Relaxed surfaces of Zr3N2B2 (P63/mmc)

Miller indices refer to the conventional cell with roughly a = 3.2 Å, c = 17.8 Å. A slab's termination, or an adsorbate's site, needn't be the most stable one. Unless it was free, the lattice is the bulk crystal's, which may come from another functional.

A (10-12) slab with N6Zr6 beyond the crystal's formula (12 B, 18 N and 24 Zr atoms), relaxed in r2SCAN:
54
Lattice="3.2046 0 0 0 18.6601 0 0 0 25.73" pbc="T T F"
N 1.602 1.128 7.845
N 0 16.706 7.865
Zr 0 11.579 8.09
N 1.602 10.01 8.35
Zr 1.602 17.813 8.569
Zr 0 1.942 8.79
Zr 0 8.579 8.954
Zr 0 15.017 9.006
N 1.602 7.015 9.367
B 1.602 13.024 9.368
Zr 0 5.441 9.919
N 0 0.146 10.122
B 0 12.796 10.246
B 1.602 3.484 10.27
N 1.602 16.051 10.27
Zr 1.602 10.852 10.596
N 0 9.157 10.975
B 0 3.169 11.087
Zr 1.602 1.246 11.483
Zr 0 17.029 11.471
Zr 1.602 7.692 11.59
Zr 1.602 14.121 11.658
N 0 6.157 11.965
B 0 12.202 12.006
Zr 1.602 4.538 12.51
B 0 2.592 12.847
N 1.602 17.934 12.79
B 1.602 11.94 12.883
N 0 15.259 12.94
Zr 0 9.995 13.22
B 1.602 2.331 13.724
N 1.602 8.376 13.765
Zr 0 0.411 14.072
Zr 0 6.84 14.14
Zr 0 13.287 14.247
Zr 1.602 16.164 14.259
B 1.602 11.363 14.643
N 1.602 5.376 14.755
Zr 0 3.681 15.134
B 1.602 1.736 15.484
B 0 11.048 15.46
N 0 17.141 15.46
N 1.602 14.387 15.608
Zr 1.602 9.091 15.811
B 0 1.509 16.362
N 0 7.517 16.363
Zr 1.602 18.176 16.724
Zr 1.602 5.954 16.776
Zr 1.602 12.591 16.94
Zr 0 15.38 17.161
N 0 4.522 17.38
Zr 1.602 2.954 17.64
N 0 13.404 17.885
N 1.602 16.486 17.865

A (10-12) slab (16 B, 16 N and 24 Zr atoms), relaxed in r2SCAN:
56
Lattice="3.2046 0 0 0 18.6601 0 0 0 28.0971" pbc="T T F"
Zr 1.602 13.985 7.707
B 0 12.175 8.043
B 1.602 11.822 8.73
N 0 15.202 8.758
Zr 0 9.988 9.258
N 1.602 8.336 9.547
Zr 1.602 16.036 10.04
Zr 0 6.927 10.139
Zr 0 13.279 10.237
N 1.602 5.38 10.53
B 1.602 11.356 10.602
Zr 0 3.774 11.097
N 0 17.07 11.265
B 1.602 1.969 11.495
B 0 11.093 11.46
N 1.602 14.434 11.484
Zr 1.602 9.198 11.795
B 0 1.536 12.182
N 0 7.515 12.167
Zr 1.602 18.273 12.475
Zr 0 15.396 12.722
Zr 1.602 6.02 12.76
Zr 1.602 12.467 12.884
N 0 4.498 13.157
B 0 10.548 13.254
Zr 1.602 2.916 13.728
N 1.602 16.312 13.938
B 0 0.949 13.973
B 1.602 10.282 14.124
N 0 13.578 14.159
Zr 0 8.314 14.369
B 1.602 0.682 14.843
N 1.602 6.732 14.941
Zr 0 17.423 15.213
Zr 0 5.21 15.337
Zr 1.602 14.495 15.376
Zr 0 11.618 15.622
N 1.602 3.715 15.93
B 1.602 9.694 15.915
Zr 0 2.032 16.302
B 1.602 0.137 16.637
B 0 9.261 16.602
N 0 15.456 16.613
N 1.602 12.821 16.832
Zr 1.602 7.456 17.001
B 0 18.535 17.495
N 0 5.851 17.567
Zr 1.602 16.612 17.861
Zr 1.602 4.304 17.958
Zr 0 13.854 18.057
N 0 2.894 18.55
Zr 1.602 1.243 18.839
N 1.602 14.689 19.339
B 0 18.069 19.367
B 1.602 17.715 20.054
Zr 0 15.905 20.39

A (10-12) slab with N10Zr9 beyond the crystal's formula (26 B, 36 N and 48 Zr atoms), relaxed in r2SCAN:
110
Lattice="6.4092 0 0 0 18.6601 0 0 0 25.73" pbc="T T F"
N 1.602 1.13 7.835
N 4.807 1.127 7.84
B 1.602 13.369 7.763
N 3.21 16.725 7.86
N 6.403 16.725 7.859
Zr 0.043 11.651 8.104
Zr 3.16 11.651 8.104
N 4.807 9.995 8.314
N 1.602 10.044 8.39
Zr 1.602 17.797 8.554
Zr 4.807 17.795 8.569
Zr 0 1.936 8.772
Zr 3.204 1.934 8.776
Zr 0.038 14.963 8.913
Zr 3.166 14.963 8.913
Zr 3.213 8.6 8.955
Zr 6.401 8.601 8.953
N 1.602 7.026 9.362
N 4.806 7.026 9.366
B 4.807 13.011 9.411
B 1.602 13.007 9.467
Zr 0 5.456 9.904
Zr 3.204 5.452 9.903
N 0.002 0.144 10.123
N 3.203 0.146 10.122
N 1.602 16.03 10.246
B 1.603 3.487 10.251
B 4.806 3.487 10.252
B 3.211 12.758 10.29
B 6.403 12.759 10.29
N 4.807 16.048 10.29
Zr 1.602 10.83 10.64
Zr 4.806 10.832 10.623
N 3.208 9.157 11.003
N 6.406 9.157 11.002
B 0 3.173 11.064
B 3.205 3.173 11.07
Zr 1.6 1.242 11.465
Zr 4.809 1.242 11.465
Zr 3.206 17.019 11.459
Zr 6.407 17.018 11.458
Zr 1.603 7.704 11.579
Zr 4.807 7.698 11.571
Zr 1.602 14.114 11.673
Zr 4.807 14.13 11.657
N 0.002 6.17 11.971
N 3.203 6.173 11.97
B 3.21 12.2 12.033
B 6.404 12.2 12.033
Zr 1.604 4.541 12.488
Zr 4.805 4.543 12.489
B 0 2.594 12.825
B 3.205 2.587 12.833
N 1.606 17.931 12.784
N 4.803 17.932 12.78
B 1.602 11.939 12.905
B 4.807 11.945 12.897
N 3.208 15.261 12.95
N 6.406 15.262 12.946
Zr 3.206 9.99 13.241
Zr 6.408 9.992 13.242
B 1.608 2.332 13.697
B 4.801 2.332 13.697
N 1.6 8.363 13.759
N 4.809 8.36 13.76
Zr 0.001 0.418 14.057
Zr 3.204 0.402 14.073
Zr -0.001 6.829 14.151
Zr 3.205 6.835 14.159
Zr 0.002 13.291 14.265
Zr 3.203 13.291 14.265
Zr 1.604 16.174 14.272
Zr 4.805 16.173 14.271
N 1.606 5.376 14.728
N 4.804 5.375 14.727
B 1.602 11.359 14.666
B 4.807 11.359 14.66
Zr 0 3.703 15.09
Zr 3.205 3.701 15.107
B 1.609 1.773 15.44
B 4.801 1.774 15.44
N 3.204 17.144 15.44
B 3.206 11.045 15.478
B 6.408 11.046 15.479
N 0.001 17.162 15.484
N 1.6 14.388 15.607
N 4.809 14.386 15.608
Zr 1.602 9.077 15.826
Zr 4.807 9.08 15.827
B 0 1.525 16.263
B 3.205 1.522 16.319
N 0 7.507 16.368
N 3.206 7.507 16.364
Zr 1.611 5.931 16.777
Zr 4.798 5.932 16.775
Zr 1.564 18.229 16.817
Zr 4.846 18.229 16.817
Zr 1.602 12.597 16.958
Zr 4.807 12.599 16.954
Zr 0 15.395 17.176
Zr 3.205 15.398 17.161
N 0 4.489 17.34
N 3.204 4.538 17.416
Zr 1.56 2.881 17.626
Zr 4.852 2.882 17.626
N 0 13.403 17.895
N 3.204 13.406 17.89
N 1.608 16.468 17.871
N 4.802 16.468 17.87
B 0 1.164 17.967

A (10-12) slab with N4Zr6 beyond the crystal's formula (16 B, 20 N and 30 Zr atoms), relaxed in r2SCAN:
66
Lattice="3.2046 0 0 0 18.6601 0 0 0 28.1169" pbc="T T F"
N 0 15.064 7.705
Zr 0 9.902 7.959
N 1.602 8.345 8.221
Zr 1.602 16.065 8.515
Zr 0 0.357 8.822
Zr 0 6.906 8.82
Zr 0 13.342 8.856
N 1.602 5.329 9.217
B 1.602 11.365 9.241
Zr 0 3.77 9.789
N 0 17.183 9.957
B 1.602 1.778 10.12
B 0 11.128 10.108
N 1.602 14.413 10.093
Zr 1.602 9.184 10.474
N 0 7.499 10.87
B 0 1.503 10.981
Zr 0 15.402 11.318
Zr 1.602 18.23 11.34
Zr 1.602 6.005 11.411
Zr 1.602 12.478 11.512
N 0 4.51 11.89
B 0 10.552 11.882
Zr 1.602 2.872 12.378
N 1.602 16.293 12.665
B 0 0.942 12.757
B 1.602 10.298 12.757
N 0 13.608 12.796
Zr 0 8.337 13.092
N 1.602 6.692 13.547
B 1.602 0.678 13.632
Zr 0 17.405 13.97
Zr 0 5.202 14.058
Zr 0 11.661 14.147
Zr 1.602 14.533 14.058
B 1.602 9.727 14.485
N 1.602 3.713 14.57
Zr 0 2.068 15.025
N 0 15.457 15.321
B 1.602 0.107 15.36
B 0 9.463 15.36
N 1.602 12.772 15.452
Zr 1.602 7.533 15.739
N 0 5.895 16.227
B 0 18.513 16.235
Zr 1.602 16.587 16.605
Zr 1.602 4.4 16.706
Zr 1.602 10.835 16.777
Zr 0 13.663 16.799
B 0 8.902 17.136
N 0 2.906 17.247
Zr 1.602 1.221 17.643
B 1.602 8.627 17.996
N 1.602 14.652 18.024
B 0 17.937 18.009
N 0 11.882 18.16
Zr 0 6.635 18.328
N 1.602 5.076 18.9
B 1.602 17.7 18.875
Zr 0 3.499 19.297
Zr 0 10.048 19.295
Zr 0 15.724 19.26
Zr 1.602 13.001 19.602
N 1.602 2.06 19.896
Zr 0 0.503 20.157
N 0 14.001 20.412

A (10-12) slab with N8Zr9 beyond the crystal's formula (26 B, 34 N and 48 Zr atoms), relaxed in r2SCAN:
108
Lattice="6.4092 0 0 0 18.6601 0 0 0 25.73" pbc="T T F"
N 1.602 1.207 7.808
N 3.213 16.766 7.883
N 6.402 16.767 7.883
Zr 3.204 11.58 8.074
Zr 6.409 11.582 8.079
N 1.603 10.018 8.333
N 4.806 10.018 8.332
Zr 1.602 17.916 8.568
B 4.81 3.91 8.671
Zr 4.807 17.745 8.718
Zr 0.027 2.074 8.837
Zr 3.176 2.076 8.839
Zr 0 8.579 8.945
Zr 3.203 8.575 8.946
Zr 0.014 15.045 8.998
Zr 3.191 15.045 8.996
N 1.603 7.009 9.32
B 1.601 13.037 9.35
B 4.807 13.042 9.343
N 4.804 7.078 9.398
Zr 3.255 5.396 9.798
Zr 6.359 5.39 9.795
N 0.018 0.169 10.136
N 3.188 0.169 10.138
B 3.205 12.8 10.223
B 6.408 12.804 10.226
N 4.806 16.08 10.247
B 1.603 3.44 10.273
B 4.807 3.425 10.301
N 1.603 16.06 10.279
Zr 1.604 10.853 10.578
Zr 4.804 10.853 10.578
N 3.202 9.149 10.985
N 0.002 9.151 10.977
B 0.009 3.164 11.146
B 3.196 3.162 11.145
Zr 1.603 1.23 11.495
Zr 4.807 1.231 11.472
Zr 1.602 7.639 11.541
Zr 0.008 17.044 11.487
Zr 3.197 17.043 11.484
Zr 4.808 7.652 11.551
Zr 1.604 14.126 11.638
Zr 4.805 14.135 11.635
N 0.008 6.17 12.005
N 3.198 6.162 11.992
B 3.205 12.205 11.989
B 6.408 12.204 11.983
Zr 1.603 4.539 12.525
Zr 4.808 4.553 12.518
N 1.603 17.944 12.807
N 4.807 17.938 12.794
B 0.003 2.588 12.868
B 3.202 2.585 12.869
B 1.599 11.945 12.862
B 4.81 11.947 12.861
N 6.408 15.248 12.923
N 3.205 15.255 12.936
Zr -0.001 9.993 13.205
Zr 3.204 9.979 13.212
B 1.604 2.328 13.747
B 4.806 2.327 13.741
N 1.594 8.362 13.725
N 4.813 8.371 13.738
Zr 3.207 0.397 14.095
Zr 6.407 0.407 14.092
Zr 0 6.894 14.189
Zr 3.204 6.881 14.179
Zr 0 13.303 14.235
Zr 1.595 16.149 14.243
Zr 4.814 16.149 14.246
Zr 3.205 13.302 14.258
B 1.593 11.369 14.584
B 4.815 11.371 14.585
N 4.81 5.383 14.745
N 1.6 5.382 14.753
Zr 3.208 3.68 15.152
Zr 6.408 3.68 15.152
B 3.205 11.108 15.429
B 1.603 1.728 15.504
B 4.807 1.733 15.507
B 0 11.092 15.457
N 0 17.133 15.451
N 3.205 17.113 15.483
N 1.585 14.364 15.594
N 4.823 14.364 15.592
Zr 1.652 9.143 15.935
Zr 4.756 9.136 15.932
N 3.208 7.454 16.332
B 0.001 1.496 16.38
B 3.205 1.491 16.387
N 6.408 7.524 16.41
Zr 1.589 18.148 16.732
Zr 4.821 18.148 16.734
Zr 1.602 5.953 16.785
Zr 4.809 5.957 16.784
Zr 1.575 12.458 16.893
Zr 4.835 12.457 16.891
Zr 3.204 15.447 17.012
B 3.201 10.623 17.059
Zr 0 15.277 17.162
N 3.206 4.514 17.398
N 6.408 4.515 17.397
Zr 1.603 2.95 17.651
Zr 4.807 2.952 17.656
N 1.61 16.426 17.847
N 4.798 16.427 17.847
N 0.001 13.326 17.922

A (10-12) slab with N2Zr6 beyond the crystal's formula (16 B, 18 N and 30 Zr atoms), relaxed in r2SCAN:
64
Lattice="3.2046 0 0 0 18.6601 0 0 0 27.5162" pbc="T T F"
Zr 1.602 10.751 7.668
N 0 9.194 7.927
Zr 0 17.073 8.401
Zr 1.602 1.176 8.485
Zr 1.602 7.748 8.524
Zr 1.602 14.13 8.617
N 0 6.179 8.906
B 0 12.183 8.965
Zr 1.602 4.613 9.482
N 1.602 17.983 9.683
B 0 2.615 9.8
B 1.602 11.96 9.821
N 0 15.205 9.801
Zr 0 10.015 10.19
N 1.602 8.33 10.578
B 1.602 2.336 10.655
Zr 0 0.39 11.023
Zr 1.602 16.18 10.995
Zr 0 6.83 11.11
Zr 0 13.306 11.222
N 1.602 5.341 11.592
B 1.602 11.374 11.6
Zr 0 3.71 12.063
B 1.602 1.767 12.44
N 0 17.114 12.364
B 0 11.119 12.473
N 1.602 14.419 12.514
Zr 1.602 9.163 12.807
B 0 1.503 13.313
N 0 7.524 13.252
Zr 1.602 18.233 13.657
Zr 1.602 6.028 13.758
Zr 0 15.358 13.758
Zr 1.602 12.483 13.859
B 0 10.553 14.203
N 0 4.532 14.264
Zr 1.602 2.893 14.709
B 0 0.937 15.043
N 1.602 16.297 15.002
B 1.602 10.289 15.076
N 0 13.602 15.152
Zr 0 8.346 15.453
B 1.602 0.682 15.916
N 1.602 6.715 15.924
Zr 0 17.41 16.294
Zr 0 5.226 16.406
Zr 0 11.666 16.493
Zr 1.602 14.536 16.521
N 1.602 3.726 16.938
B 1.602 9.72 16.861
Zr 0 2.041 17.327
B 1.602 0.096 17.695
B 0 9.441 17.716
N 0 15.512 17.715
N 1.602 12.733 17.834
Zr 1.602 7.443 18.034
N 0 5.877 18.61
B 0 18.533 18.552
Zr 1.602 16.586 18.9
Zr 1.602 4.308 18.992
Zr 1.602 10.88 19.031
Zr 0 13.643 19.115
N 0 2.862 19.589
Zr 1.602 1.305 19.848
